Relaxed structures: amorphous Zr55Si38Al7 oxide

A learned potential made each cell by melting and quenching, and DFT then relaxed it at 0 K.

A cell of the glass, with its volume free (Al2O67Si13Zr19), relaxed in r2SCAN+rVV10:
101
Lattice="10.8361 0 0 0 10.8361 0 0 0 10.8361" pbc="T T T"
Zr 3.611 6.896 0.079
O 3.777 0.495 0.179
O 10.779 9.943 0.276
O 5.267 3.289 0.418
O 9.532 1.446 0.615
O 7.787 5.474 0.563
O 1.621 6.267 0.617
Zr 0.311 8.048 0.744
O 10.384 4.484 0.778
O 2.651 8.691 0.763
O 7.839 10.15 0.825
O 6.965 7.777 0.895
Si 3.401 1.154 1.556
O 2.337 2.366 1.553
O 7.343 2.369 1.623
Zr 2.401 4.374 1.684
Si 5.827 2.878 1.875
O 3.849 5.798 1.902
Si 8.807 1.777 1.999
O 9.692 7.76 2.011
Si 2.607 9.089 2.348
O 4.705 1.768 2.38
Si 10.137 4.398 2.383
Zr 7.791 6.783 2.368
Si 7.465 10.057 2.376
O 2.76 10.767 2.537
O 5.899 10.145 2.633
O 9.792 2.83 2.675
O 1.088 8.679 2.71
O 8.499 0.456 2.955
O 0.817 4.688 3.015
O 5.824 3.965 3.073
O 9.013 5.303 3.052
O 3.685 8.229 3.195
O 7.987 8.846 3.322
O 6.061 6.98 3.563
O 3.234 4.031 3.701
Zr 10.123 9.045 3.866
Zr 4.359 5.968 3.989
Zr 5.293 9.119 4.251
O 6.288 1.314 4.445
O 0.624 10.495 4.468
Al 1.666 4.352 4.626
Zr 2.24 0.596 4.685
O 1.174 2.483 4.781
Zr 5.189 2.927 4.815
O 10.357 7.42 4.81
O 3.904 10.341 4.896
O 9.162 2.485 5.004
O 2.496 5.835 5.272
Zr 7.936 1.043 5.436
O 5.276 4.858 5.537
O 8.998 10.108 5.462
Si 10.598 2.818 5.627
O 0.115 4.426 5.625
O 4.435 7.44 5.69
O 3.617 2.14 5.875
O 6.45 8.964 6.028
O 8.231 5.151 6.061
Zr 9.909 6.221 6.286
O 1.78 8.76 6.539
O 6.54 2.792 6.55
O 2.046 0.483 6.881
Zr 2.628 7.081 6.939
Si 5.44 8.051 6.895
O 10.539 2.124 7.055
Zr 6.687 4.862 7.12
O 7.484 0.452 7.319
O 8.972 7.626 7.263
Si 3.105 1.705 7.371
Zr 8.809 9.536 7.439
O 0.798 6.234 7.487
Si 1.432 9.934 7.611
O 6.017 6.785 7.731
O 4.352 8.838 7.762
O 10.693 9.97 7.774
O 2.235 2.844 8.079
O 4.298 1.008 8.218
Zr 6.339 1.764 8.41
Al 0.545 2.556 8.489
O 5.183 3.662 8.631
O 7.875 5.381 8.83
O 2.787 6.667 8.998
O 2.216 9.783 8.999
O 10.615 4.052 9.061
O 7.556 8.765 9.217
O 7.714 2.684 9.462
Zr 0.944 5.697 9.487
Zr 4.127 9.995 9.547
O 8.903 10.806 9.46
O 0.456 1.268 9.602
O 6.187 0.095 9.724
Zr 6.871 6.909 9.974
O 10.457 7.03 9.964
Si 4.638 4.184 10.059
Si 7.54 10.128 10.097
Zr 8.776 4.199 10.191
O 5.215 5.699 10.247
O 4.932 8.28 10.269
Si 10.22 0.419 10.389
O 3.052 4.406 10.44

A cell of the glass, with its volume free (Al2O67Si13Zr19), relaxed in r2SCAN+rVV10:
101
Lattice="10.794 0 0 0 10.794 0 0 0 10.794" pbc="T T T"
O 9.677 6.708 0.36
O 7.965 0.227 0.561
Zr 0.612 7.562 0.611
Si 8.383 5.796 0.665
Zr 0.291 0.374 0.784
O 2.28 4.05 0.795
Zr 8.31 2.435 0.906
O 5.256 4.565 1.024
O 3.724 6.992 1.029
O 5.026 0.383 1.226
O 8.674 4.344 1.333
Si 4.299 8.527 1.393
O 2.091 0.557 1.607
O 0.103 9.301 1.627
O 7.411 6.525 1.724
O 5.757 8.708 2.1
Zr 2.995 5.235 2.202
O 1.339 6.515 2.244
O 6.9 2.045 2.328
Zr 6.582 10.741 2.345
O 3.209 9.146 2.435
O 10.024 1.145 2.512
Zr 5.756 3.688 2.736
O 8.198 9.455 2.702
O 3.718 3.177 2.833
Si 2.498 10.521 2.953
Zr 7.35 7.71 3.297
O 4.639 5.599 3.448
O 10.146 7.624 3.642
Zr 10.097 9.641 3.573
O 3.51 0.675 3.813
O 9.024 3.163 3.916
Al 0.59 6.306 3.88
O 1.238 10.157 3.896
Si 10.042 1.935 3.969
O 7.006 4.37 4.111
O 1.868 4.923 4.061
Si 3.757 2.214 4.165
O 0.683 2.539 4.37
O 6.44 10.753 4.39
O 5.309 2.501 4.581
Si 8.639 4.675 4.591
O 8.162 6.346 4.617
O 10.205 5.241 4.693
O 5.888 7.602 4.674
O 9.606 0.686 4.936
Si 4.84 6.406 4.872
Si 1.54 3.691 5.139
O 3.451 7.18 5.221
O 8.93 9.061 5.276
O 2.931 2.859 5.38
O 0.923 7.224 5.484
Zr 9.552 7.238 5.916
Si 6.193 0.077 5.976
Zr 6.283 3.63 6.017
O 5.173 5.297 6.012
O 8.25 4.291 6.181
Si 2.297 7.583 6.234
O 4.597 10.717 6.274
O 6.825 1.489 6.622
O 1.092 4.159 6.599
O 2.337 9.193 6.643
Zr 9.12 10.549 6.755
O 6.983 9.724 6.873
O 7.838 6.846 7.342
Si 3.736 9.843 7.292
O 10.244 9.023 7.422
O 10.776 0.782 7.512
O 10.2 6.111 7.53
O 2.413 6.831 7.674
O 4.519 8.568 7.919
O 6.374 3.72 8.062
O 8.78 2.768 8.195
Zr 8.639 4.869 8.191
Zr 6.579 8.048 8.235
Zr 1.071 5.291 8.313
O 3.052 10.694 8.471
Al 7.144 1.878 8.55
Zr 0.952 9.991 8.56
O 8.32 0.396 8.704
Zr 10.693 2.316 8.903
O 1.733 3.361 9.048
O 5.759 0.767 9.053
O 10.278 4.387 9.27
O 5.458 6.642 9.29
O 3.656 5 9.486
Zr 3.463 7.266 9.597
O 7.583 8.861 9.727
O 1.204 0.831 9.821
Zr 5.685 4.557 9.868
O 7.662 5.471 9.996
O 1.685 8.701 9.951
Si 8.435 10.203 10.011
O 4.074 2.614 10.148
Si 2.876 3.686 10.147
O 1.583 6.276 10.081
O 10.059 9.92 10.068
Zr 4.279 0.544 10.193
O 7.051 2.781 10.253
O 4.247 9.068 10.628
O 10.026 1.998 10.766

A cell of the glass, with its volume free (Al2O65Si13Zr18), relaxed in r2SCAN+rVV10:
98
Lattice="10.822 0 0 0 10.822 0 0 0 10.822" pbc="T T T"
O 8.732 3.01 0.043
O 0.334 10.239 0.031
Si 5.553 3.725 0.117
O 9.549 8.065 0.105
O 3.975 3.52 0.238
Zr 4.851 0.162 0.429
O 6.322 2.338 0.455
O 8.67 5.564 0.522
O 1.427 3.438 0.612
Si 7.16 6.138 0.556
Zr 1.353 1.137 0.922
Zr 10.217 4.041 0.879
O 6.085 4.998 0.957
O 1.293 7.603 1.238
O 6.903 7.493 1.4
Zr 8.21 1.446 1.452
O 10.413 1.95 1.6
O 8.66 10.1 1.581
O 3.259 0.972 1.663
Zr 10.708 8.964 1.711
O 4.434 9.412 1.875
Al 5.342 7.943 2.133
O 6.237 0.71 2.19
O 4.265 6.623 2.284
O 1.222 10.431 2.365
O 9.45 7.426 2.592
O 10.032 4.706 2.751
O 8.356 2.501 3.065
Zr 3.062 10.148 3.226
Zr 8.025 8.895 3.294
O 2.239 5.482 3.509
Si 9.52 6.085 3.505
Si 3.328 6.682 3.57
O 6.15 8.112 3.716
O 10.06 9.519 3.742
Si 6.006 0.717 3.797
O 2.751 8.185 3.836
O 1.069 3.053 3.893
O 7.981 5.792 3.923
O 4.565 0.18 4.234
O 7.31 10.617 4.247
Zr 9.936 2.932 4.255
O 3.609 3.45 4.495
Si 2.136 4.129 4.454
O 10.574 6.279 4.685
O 6.317 2.006 4.786
O 4.344 6.284 4.906
O 1.942 10.802 5.144
O 9.793 1.163 5.197
Zr 6.762 6.73 5.203
O 8.155 8.218 5.201
Zr 10.698 10.116 5.505
Zr 5.095 3.422 5.753
O 1.709 4.697 5.913
O 9.576 3.912 5.979
Zr 7.793 0.745 6.104
O 6.6 4.766 6.057
Zr 0.81 6.459 6.349
O 10.592 8.238 6.457
Si 4.046 6.434 6.56
Si 2.266 0.407 6.686
O 8.991 10.119 6.707
O 2.663 7.184 6.804
Al 8.82 8.312 6.887
O 1.941 1.966 7.025
O 5.449 7.18 6.998
O 6.235 10.688 7.041
O 4.802 2.125 7.135
O 7.947 6.703 7.104
O 4.378 4.985 7.257
O 7.847 2.182 7.43
O 1.059 10.392 7.43
O 3.594 10.701 7.462
Si 9.728 4.185 7.553
Si 5.031 0.651 7.769
O 10.461 5.67 7.838
Zr 6.463 5.544 7.983
O 10.657 3.051 8.29
Si 1.375 2.52 8.455
O 8.421 4.441 8.531
O 8.781 8.472 8.67
O 2.291 3.752 8.982
O 5.395 0.97 9.319
Zr 7.504 2.402 9.326
Zr 1.589 9.808 9.349
O 6.006 3.969 9.374
O 1.284 7.779 9.423
Zr 9.304 6.625 9.516
O 1.436 1.337 9.583
O 7.095 6.581 9.776
O 8.241 0.648 10.101
Zr 8.106 9.502 10.347
O 3.21 10.19 10.299
Si 2.59 4.154 10.525
O 0.156 5.68 10.53
O 2.7 5.768 10.644
Si 1.409 6.761 10.69
O 6.212 9.591 10.727

A cell of the glass, with its volume free (Al4O66Si12Zr18), relaxed in r2SCAN+rVV10:
100
Lattice="11.0191 0 0 0 11.0191 0 0 0 11.0191" pbc="T T T"
O 0.523 1.154 0.095
O 9.429 4.392 0.254
Zr 6.427 5.243 0.288
Zr 3.434 3.799 0.499
Zr 10.019 6.286 0.733
O 8.03 6.796 0.665
O 9.995 10.112 0.696
O 4.482 5.613 0.905
Zr 10.753 2.894 0.967
O 6.992 0.293 1.151
O 6.205 8.81 1.194
O 0.965 6.292 1.265
Al 0.229 0.029 1.433
O 3.44 2.201 1.531
Si 6.22 10.177 2.051
O 6.719 5.033 2.229
O 4.668 10.528 2.308
O 1.622 10.631 2.31
O 0.145 4.168 2.467
O 10.606 1.342 2.55
O 2.749 4.735 2.629
Si 1.231 5.39 2.58
Zr 3.208 0.656 2.825
O 9.654 6.595 2.806
Zr 4.754 5.999 2.939
O 6.91 10.088 3.494
Zr 7.937 5.888 3.611
O 6.313 7.118 3.773
O 1.745 2.168 3.875
O 1.113 6.251 3.945
O 9.598 9.227 4.03
Si 0.25 1.575 4.056
O 4.93 4.523 4.15
O 3.728 7.287 4.123
O 4.391 1.812 4.226
Zr 3.293 3.537 4.544
Zr 10.582 7.624 4.536
O 1.391 8.687 4.549
O 8.399 4.228 4.563
Al 8.145 9.948 4.658
O 10.342 2.528 4.921
O 0.279 0.198 5.002
O 2.839 10.884 4.962
Al 2.292 7.008 5.277
Zr 5.272 8.191 5.303
Si 1.494 10.091 5.33
O 8.835 6.758 5.366
Si 9.321 3.52 5.664
O 8.519 0.278 5.775
O 2.782 5.259 5.808
O 7.366 8.812 5.823
O 5.195 10.082 5.875
Zr 4.442 0.81 5.993
O 0.745 7.028 6.344
O 3.521 2.848 6.466
O 5.857 6.747 6.486
O 3.381 7.994 6.521
O 10.21 4.512 6.581
Si 8.377 7.794 6.563
O 8.416 2.677 6.705
O 9.751 8.692 6.758
O 1.114 9.821 6.889
Si 7.813 1.202 6.953
O 6.213 1.421 7.044
Zr 10.384 10.88 7.239
Zr 3.2 4.506 7.603
O 5.349 4.177 7.916
O 8.04 7.071 7.942
O 3.848 0.782 8.007
O 0.481 1.223 8.059
O 1.32 3.889 8.131
Si 10.804 4.439 8.094
Zr 0.184 7.743 8.128
O 8.508 0.415 8.233
Zr 6.278 6.013 8.234
Si 3.427 7.881 8.16
O 4.04 6.362 8.43
O 10.747 5.887 8.788
O 4.274 9.159 8.787
Zr 5.332 2.429 8.897
O 1.984 7.877 8.853
O 9.891 3.389 8.952
O 10.522 9.764 9.013
Si 4.129 10.723 9.237
O 7.331 2.364 9.357
O 3.388 3.065 9.435
Zr 1.697 1.728 9.541
O 7.595 4.743 9.621
O 5.599 0.325 9.74
Si 8.592 3.423 9.94
O 6.104 6.95 10.04
O 2.87 0.134 10.159
O 8.113 9.377 10.185
Zr 7.653 0.543 10.376
O 10.298 7.779 10.428
Si 9.772 9.291 10.366
O 5.421 3.488 10.792
O 8.947 2.096 11.005
O 1.398 3.483 10.978
Al 7.096 8.096 10.953

A cell of the glass, with its volume free (Al2O67Si13Zr19), relaxed in r2SCAN+rVV10:
101
Lattice="11.0283 0 0 0 11.0283 0 0 0 11.0283" pbc="T T T"
O 0.35 4.715 0.153
Zr 9.498 5.342 0.544
O 3.581 8.234 0.551
O 10.324 10.038 0.623
Si 2.525 7.002 0.723
O 2.226 0.764 0.812
O 4.783 10.986 0.842
Al 0.417 0.375 1.036
O 7.737 0.66 1.058
Si 6.163 5.177 1.101
O 7.558 6.019 1.064
Zr 6.058 1.641 1.151
O 1.147 7.616 1.302
O 9.012 3.732 1.671
O 3.029 5.84 1.733
O 6.085 3.72 1.793
O 10.617 1.648 1.867
Zr 10.621 8.571 2.019
Zr 4.398 9.292 2
Si 2.972 1.111 2.244
O 4.256 2.069 2.25
O 5.553 6.277 2.188
O 6.274 8.904 2.177
O 9.623 6.66 2.479
Si 9.967 2.876 2.618
O 0.706 10.303 2.592
Zr 7.493 7.468 2.722
O 8.818 9.12 3.139
O 3.285 10.771 3.119
O 6.533 1.584 3.248
O 1.929 1.861 3.243
O 10.981 3.921 3.384
O 3.491 8.003 3.419
Zr 4.044 5.973 3.49
O 3.389 4.06 3.84
O 9.182 2.258 3.975
Zr 5.074 2.941 3.993
O 0.087 7.987 4.155
Zr 1.371 0.048 4.341
O 8.426 5.08 4.336
Si 7.689 1.766 4.357
O 1.354 5.733 4.405
Zr 10.308 5.975 4.371
O 5.688 4.896 4.492
Zr 1.585 3.58 4.586
O 6.985 7.396 4.616
Al 8.903 10.092 4.594
Zr 2.007 7.736 4.829
O 10.43 10.937 4.95
O 7.876 0.379 5.083
O 6.991 3.025 5.201
Si 7.153 4.72 5.219
O 1.136 1.732 5.534
O 4.381 1.85 5.491
O 3.618 6.523 5.549
O 1.62 9.573 5.654
O 10.859 3.867 6.143
O 9.709 6.882 6.097
O 8.865 9.204 6.114
Zr 10.254 1.579 6.263
Zr 7.65 7.612 6.476
O 2.304 4.138 6.679
O 7.199 5.437 6.688
O 1.299 7.251 6.735
Zr 10.809 8.675 6.698
O 4.282 10.511 6.691
Si 4.725 1.036 6.859
O 8.655 2.335 7.148
O 6.309 1.065 7.192
O 6.123 8.642 7.225
Si 0.869 3.883 7.412
Zr 3.047 6.329 7.43
O 10.738 0.117 7.671
Si 4.752 9.315 7.744
O 3.658 8.137 7.887
Si 7.348 1.987 8.029
O 0.542 2.411 8.101
O 4.005 1.774 8.153
O 4.654 5.305 8.207
O 6.493 3.347 8.397
O 0.84 5.042 8.56
O 8.015 7.12 8.649
O 10.311 8.415 8.559
Si 0.561 0.905 8.85
Zr 7.04 5.294 8.886
O 1.996 0.266 9.125
Zr 4.423 3.562 9.168
O 4.821 10.121 9.168
O 7.825 1.284 9.378
Si 9.067 8.058 9.554
O 2.599 3.736 9.949
O 8.566 4.725 9.89
O 8.22 9.39 9.894
Zr 3.764 0.453 10.062
Si 1.48 4.904 10.089
O 2.277 6.333 10.249
O 10.805 0.99 10.27
O 4.973 2.114 10.515
Zr 8.836 0.081 10.6
O 5.694 5.016 10.555
O 9.606 7.356 10.913

A cell of the glass, with its volume free (Al2O67Si13Zr19), relaxed in r2SCAN+rVV10:
101
Lattice="11.0423 0 0 0 11.0423 0 0 0 11.0423" pbc="T T T"
O 10.692 5.4 0.011
Al 1.438 5.415 0.096
O 10.922 2.714 0.445
O 2.13 6.988 0.431
O 8.515 9.982 0.406
O 8.381 4.789 0.466
Si 7.801 8.524 0.532
O 0.834 0.268 0.609
Zr 6.287 4.487 0.582
O 5.866 0.383 0.678
Si 9.408 6.065 0.72
Zr 4.986 7.604 0.914
O 4.266 9.598 0.894
O 4.485 5.589 1.037
O 2.216 4.244 1.127
Zr 7.852 0.886 1.446
Si 0.125 1.472 1.46
Si 4.689 10.981 1.698
O 3.44 0.98 1.767
O 6.993 7.888 1.787
Si 3.541 4.592 1.918
O 7.09 2.743 1.998
O 9.719 1.126 2.051
O 4.648 3.389 2.17
O 9.664 6.484 2.226
O 1.105 1.617 2.77
O 6.417 5.007 2.947
O 4.728 7.7 3.013
O 7.735 10.712 2.978
Si 2.455 0.756 3.061
Si 6.063 3.414 3.079
O 5.105 10.663 3.194
O 3.327 5.311 3.359
O 2.376 10.218 3.358
O 9.46 8.754 3.614
Si 9.652 7.115 3.729
Si 8.273 9.732 4.104
Zr 6.354 6.786 4.249
Zr 3.98 9.246 4.168
O 5.97 2.54 4.398
O 0.045 6.822 4.392
O 2.98 1.452 4.483
O 8.366 6.522 4.511
O 1.365 4.039 4.601
O 7.041 8.835 4.707
Si 2.775 4.795 4.758
O 2.593 8.45 5.433
O 3.734 3.682 5.525
O 8.459 10.635 5.473
Zr 1.585 2.426 5.747
O 6.062 5.442 5.654
O 5.107 7.984 5.693
O 4.71 10.626 5.687
Zr 4.829 1.675 5.769
O 10.926 1.532 5.925
O 8.45 3.347 5.87
O 2.855 5.953 5.909
Zr 0.931 7.481 6.038
Zr 8.975 1.469 6.168
Zr 6.401 9.906 6.444
Al 3.712 7.444 6.633
O 10.473 8.526 6.686
O 6.51 0.947 6.756
Zr 7.373 4.588 6.916
O 3.133 1.746 7.143
O 1.734 3.947 7.25
O 5.644 3.307 7.352
O 11.038 6.022 7.369
Zr 3.883 4.479 7.493
O 2.371 7.687 7.762
O 4.694 6.302 7.85
O 7.809 6.41 7.923
O 8.757 1.204 8.067
O 5.47 9.139 8.081
Si 0.737 4.819 8.204
Zr 9.688 7.594 8.216
O 8.294 9.077 8.4
O 7.916 3.658 8.737
O 10.666 3.796 8.731
Si 3.213 1.894 8.803
Zr 6.66 1.997 8.896
Zr 6.167 7.313 8.883
O 3.568 3.434 9.127
O 4.494 0.967 9.158
O 6.782 0.008 9.334
O 10.86 10.82 9.326
O 1.695 5.468 9.357
Zr 8.875 10.734 9.44
O 1.831 1.466 9.476
O 0.039 7.971 9.504
Zr 2.06 7.956 9.737
O 2.378 10.007 9.879
Zr 4.999 10.153 9.929
O 4.256 8.018 9.995
Si 1.206 0.087 10.083
Zr 9.514 3.415 10.264
O 5.936 3.064 10.435
O 6.229 6.183 10.514
O 8.458 1.627 10.569
O 6.503 8.688 10.561
O 8.811 7.371 10.947
